Relaxed structures: Fm-3m Ag(110) on Pnma SrZrO3(010)

6 cells of Ag(110) on 2 of SrZrO3(010), with [1-10] along [001]; the film is strained by +0.1% and −4.9% in the plane and +3.4% along its normal. The learned potential PET-MAD placed the film on the substrate, for up to three pairs of terminations. DFT then relaxed up to 6 Å on each side of the interface, with the rest of the substrate held and the rest of the film rigid, and the same atoms of each slab alone.

The interface (Ag48O60Sr20Zr20), relaxed in r2SCAN+rVV10:
148
Lattice="5.782 0 0 0 11.6516 0 0 0 44.8" pbc="T T F"
O 3.272 2.736 6.818
O 5.402 5.648 6.816
O 3.272 8.562 6.818
O 5.402 11.474 6.816
Sr 3.007 0.238 6.961
Sr 5.671 3.154 6.966
Sr 3.007 6.064 6.961
Sr 5.671 8.98 6.966
O 1.163 1.737 8.564
O 1.73 4.651 8.563
O 1.163 7.563 8.564
O 1.73 10.476 8.563
Zr 0.014 0.02 8.817
Zr 2.879 2.931 8.818
Zr 0.014 5.846 8.817
Zr 2.879 8.757 8.818
O 4.058 1.171 9.118
O 4.616 4.085 9.119
O 4.058 6.997 9.118
O 4.616 9.91 9.119
O 0.414 0.118 10.914
Sr 5.761 2.729 10.929
O 2.478 3.032 10.914
Sr 2.914 5.641 10.928
O 0.414 5.944 10.914
Sr 5.761 8.555 10.929
O 2.478 8.858 10.914
Sr 2.914 11.466 10.928
O 4.118 1.238 12.639
O 4.555 4.151 12.639
O 4.118 7.064 12.639
O 4.555 9.977 12.639
Zr 0 0 12.952
Zr 2.891 2.913 12.952
Zr 0 5.826 12.952
Zr 2.891 8.739 12.952
O 1.227 1.675 13.265
O 1.664 4.588 13.265
O 1.227 7.5 13.265
O 1.664 10.413 13.265
Sr 2.855 0.178 15.003
O 3.312 2.806 15.003
Sr 0.036 3.091 15.003
O 5.361 5.718 15.003
Sr 2.855 6.004 15.003
O 3.312 8.631 15.003
Sr 0.036 8.917 15.003
O 5.361 11.544 15.003
O 1.227 1.675 16.741
O 1.664 4.588 16.741
O 1.227 7.5 16.741
O 1.664 10.413 16.741
Zr 0 0 17.054
Zr 2.891 2.913 17.054
Zr 0 5.826 17.054
Zr 2.891 8.739 17.054
O 4.118 1.238 17.367
O 4.555 4.151 17.367
O 4.118 7.064 17.367
O 4.555 9.977 17.367
O 0.42 0.107 19.105
Sr 5.746 2.735 19.105
O 2.47 3.02 19.105
Sr 2.927 5.648 19.105
O 0.42 5.933 19.105
Sr 5.746 8.561 19.105
O 2.47 8.846 19.105
Sr 2.927 11.474 19.105
O 4.118 1.253 20.829
O 4.134 7.068 20.811
O 4.541 9.987 20.85
O 4.554 4.157 20.851
Zr 2.881 2.913 21.145
Zr 0.009 5.816 21.147
Zr 2.879 8.71 21.131
Zr 0.01 11.646 21.131
O 1.209 7.51 21.423
O 1.229 1.685 21.452
O 1.673 4.6 21.475
O 1.659 10.408 21.456
O 5.36 0.004 23.165
Sr 2.861 0.164 23.209
O 3.272 2.858 23.229
O 5.405 5.776 23.232
O 3.298 8.559 23.17
Sr 0.02 8.843 23.22
Sr 0.028 3.047 23.299
Sr 2.861 5.904 23.344
O 1.539 10.285 24.735
O 1.365 1.52 24.854
O 1.351 7.378 24.899
O 1.502 4.43 25.012
Zr 2.908 8.819 25.12
Zr 5.773 11.626 25.126
Zr 2.901 2.879 25.222
Zr 5.749 5.9 25.226
O 4.485 10.048 25.278
O 4.204 1.292 25.44
O 4.419 4.268 25.378
O 4.211 7.193 25.468
Ag 1.429 4.364 27.639
Ag 1.426 0.577 27.721
Ag 4.276 0.595 27.676
Ag 4.324 4.357 27.675
Ag 1.416 8.113 27.683
Ag 4.342 8.095 27.661
Ag 2.866 10.14 28.951
Ag 5.754 10.193 28.951
Ag 2.853 2.483 29.135
Ag 5.777 6.232 29.14
Ag 5.765 2.453 29.159
Ag 2.866 6.252 29.162
Ag 1.432 0.426 30.595
Ag 4.297 0.43 30.55
Ag 1.413 8.273 30.588
Ag 4.326 8.27 30.555
Ag 1.421 4.352 30.679
Ag 4.315 4.353 30.654
Ag 2.869 2.382 32.105
Ag 5.754 2.374 32.096
Ag 2.869 6.327 32.096
Ag 5.756 6.321 32.108
Ag 2.87 10.17 32.09
Ag 5.753 10.182 32.088
Ag 1.42 0.467 33.597
Ag 4.311 0.467 33.597
Ag 1.42 4.351 33.597
Ag 4.311 4.351 33.597
Ag 1.42 8.235 33.597
Ag 4.311 8.235 33.597
Ag 2.869 2.408 35.079
Ag 5.76 2.408 35.079
Ag 2.869 6.292 35.079
Ag 5.76 6.292 35.079
Ag 2.869 10.176 35.079
Ag 5.76 10.176 35.079
Ag 1.422 0.467 36.605
Ag 4.313 0.467 36.605
Ag 1.422 4.351 36.605
Ag 4.313 4.351 36.605
Ag 1.422 8.235 36.605
Ag 4.313 8.235 36.605
Ag 2.865 2.409 38.018
Ag 5.756 2.409 38.018
Ag 2.865 6.293 38.018
Ag 5.756 6.293 38.018
Ag 2.865 10.177 38.018
Ag 5.756 10.177 38.018

The strained slab of Fm-3m Ag(110) alone (Ag48), relaxed in r2SCAN+rVV10:
48
Lattice="5.782 0 0 0 11.6516 0 0 0 24" pbc="T T F"
Ag 1.416 0.471 6.829
Ag 4.307 0.471 6.829
Ag 1.416 4.355 6.829
Ag 4.307 4.355 6.829
Ag 1.416 8.239 6.829
Ag 4.307 8.239 6.829
Ag 2.863 2.413 8.243
Ag 5.754 2.413 8.243
Ag 2.863 6.296 8.243
Ag 5.754 6.296 8.243
Ag 2.863 10.18 8.243
Ag 5.754 10.18 8.243
Ag 1.418 0.47 9.769
Ag 4.309 0.47 9.769
Ag 1.418 4.354 9.769
Ag 4.309 4.354 9.769
Ag 1.418 8.238 9.769
Ag 4.309 8.238 9.769
Ag 2.863 2.411 11.251
Ag 5.754 2.411 11.251
Ag 2.863 6.295 11.251
Ag 5.754 6.295 11.251
Ag 2.863 10.179 11.251
Ag 5.754 10.179 11.251
Ag 1.417 0.469 12.749
Ag 4.308 0.469 12.749
Ag 1.417 4.353 12.749
Ag 4.308 4.353 12.749
Ag 1.417 8.237 12.749
Ag 4.308 8.237 12.749
Ag 2.865 2.41 14.231
Ag 5.756 2.41 14.231
Ag 2.865 6.294 14.231
Ag 5.756 6.294 14.231
Ag 2.865 10.178 14.231
Ag 5.756 10.178 14.231
Ag 1.418 0.469 15.757
Ag 4.309 0.469 15.757
Ag 1.418 4.353 15.757
Ag 4.309 4.353 15.757
Ag 1.418 8.237 15.757
Ag 4.309 8.237 15.757
Ag 2.861 2.411 17.17
Ag 5.753 2.411 17.17
Ag 2.861 6.295 17.17
Ag 5.753 6.295 17.17
Ag 2.861 10.179 17.17
Ag 5.753 10.179 17.17

The interface (Ag48O60Sr20Zr20), relaxed in r2SCAN+rVV10:
148
Lattice="5.782 0 0 0 11.6516 0 0 0 44.8" pbc="T T F"
O 4.189 1.306 6.665
O 4.484 4.22 6.659
O 4.189 7.132 6.665
O 4.484 10.046 6.659
Zr 5.714 0.023 6.937
Zr 2.957 2.938 6.937
Zr 5.714 5.849 6.937
Zr 2.957 8.763 6.937
O 1.35 1.535 7.16
O 1.542 4.449 7.162
O 1.35 7.361 7.16
O 1.542 10.275 7.162
Sr 2.829 0.134 8.781
Sr 0.061 3.045 8.779
Sr 2.829 5.96 8.781
Sr 0.061 8.871 8.779
O 3.302 2.832 8.891
O 5.373 5.742 8.89
O 3.302 8.658 8.891
O 5.373 11.568 8.89
O 1.225 1.672 10.617
O 1.665 4.585 10.618
O 1.225 7.497 10.617
O 1.665 10.411 10.618
Zr 2.884 2.901 10.949
Zr 0.005 5.813 10.949
Zr 2.884 8.727 10.949
Zr 0.005 11.639 10.949
O 4.118 1.238 11.248
O 4.555 4.151 11.248
O 4.118 7.064 11.248
O 4.555 9.977 11.248
O 0.42 0.107 12.986
Sr 5.746 2.735 12.986
O 2.47 3.02 12.986
Sr 2.927 5.648 12.986
O 0.42 5.933 12.986
Sr 5.746 8.561 12.986
O 2.47 8.846 12.986
Sr 2.927 11.474 12.986
O 4.118 1.238 14.723
O 4.555 4.151 14.723
O 4.118 7.064 14.723
O 4.555 9.977 14.723
Zr 0 0 15.036
Zr 2.891 2.913 15.036
Zr 0 5.826 15.036
Zr 2.891 8.739 15.036
O 1.227 1.675 15.349
O 1.664 4.588 15.349
O 1.227 7.5 15.349
O 1.664 10.413 15.349
Sr 2.855 0.178 17.087
O 3.312 2.806 17.087
Sr 0.036 3.091 17.087
O 5.361 5.718 17.087
Sr 2.855 6.004 17.087
O 3.312 8.631 17.087
Sr 0.036 8.917 17.087
O 5.361 11.544 17.087
O 1.227 1.675 18.825
O 1.664 4.588 18.825
O 1.227 7.5 18.825
O 1.664 10.413 18.825
Zr 0 0 19.138
Zr 2.891 2.913 19.138
Zr 0 5.826 19.138
Zr 2.891 8.739 19.138
O 4.118 1.238 19.451
O 4.555 4.151 19.451
O 4.118 7.064 19.451
O 4.555 9.977 19.451
Sr 2.911 11.475 21.144
O 0.422 0.099 21.169
Sr 5.766 2.749 21.153
O 2.478 3.045 21.167
Sr 2.926 5.637 21.191
O 0.399 5.94 21.207
Sr 5.742 8.546 21.192
O 2.48 8.822 21.196
O 4.057 1.185 22.894
O 4.619 4.093 22.951
O 4.106 7.046 23.03
O 4.547 9.983 22.996
Zr 0.003 0.072 23.214
Zr 2.887 2.935 23.274
Zr 0.024 5.789 23.301
Zr 2.863 8.749 23.255
O 1.146 1.764 23.43
O 1.775 4.686 23.521
O 1.643 10.431 23.488
O 1.19 7.532 23.584
Sr 2.984 0.128 25.066
Sr 5.717 9.056 25.084
O 3.254 2.633 25.223
Sr 5.675 2.981 25.214
Sr 2.965 6.116 25.173
O 5.467 0.025 25.275
O 5.394 5.543 25.311
O 3.24 8.702 25.308
Ag 5.704 0.623 27.56
Ag 5.699 5.171 27.585
Ag 2.832 8.722 27.604
Ag 2.792 0.989 27.949
Ag 2.788 4.73 27.918
Ag 5.73 8.633 28.05
Ag 1.241 2.867 29.117
Ag 4.327 2.867 29.159
Ag 1.405 10.611 29.244
Ag 1.43 6.747 29.284
Ag 4.201 6.75 29.295
Ag 4.228 10.613 29.256
Ag 5.701 0.911 30.682
Ag 5.699 4.806 30.701
Ag 2.803 0.978 30.771
Ag 2.803 4.722 30.776
Ag 2.808 8.699 30.778
Ag 5.701 8.69 30.849
Ag 1.336 2.854 32.247
Ag 4.275 2.853 32.248
Ag 1.366 10.658 32.249
Ag 1.369 6.719 32.25
Ag 4.245 6.718 32.254
Ag 4.248 10.658 32.251
Ag 2.806 0.918 33.763
Ag 5.697 0.918 33.763
Ag 2.806 4.802 33.763
Ag 5.697 4.802 33.763
Ag 2.806 8.686 33.763
Ag 5.697 8.686 33.763
Ag 1.364 2.859 35.245
Ag 4.255 2.859 35.245
Ag 1.364 6.743 35.245
Ag 4.255 6.743 35.245
Ag 1.364 10.627 35.245
Ag 4.255 10.627 35.245
Ag 2.808 0.918 36.772
Ag 5.699 0.918 36.772
Ag 2.808 4.802 36.772
Ag 5.699 4.802 36.772
Ag 2.808 8.686 36.772
Ag 5.699 8.686 36.772
Ag 1.36 2.86 38.185
Ag 4.251 2.86 38.185
Ag 1.36 6.744 38.185
Ag 4.251 6.744 38.185
Ag 1.36 10.628 38.185
Ag 4.251 10.628 38.185
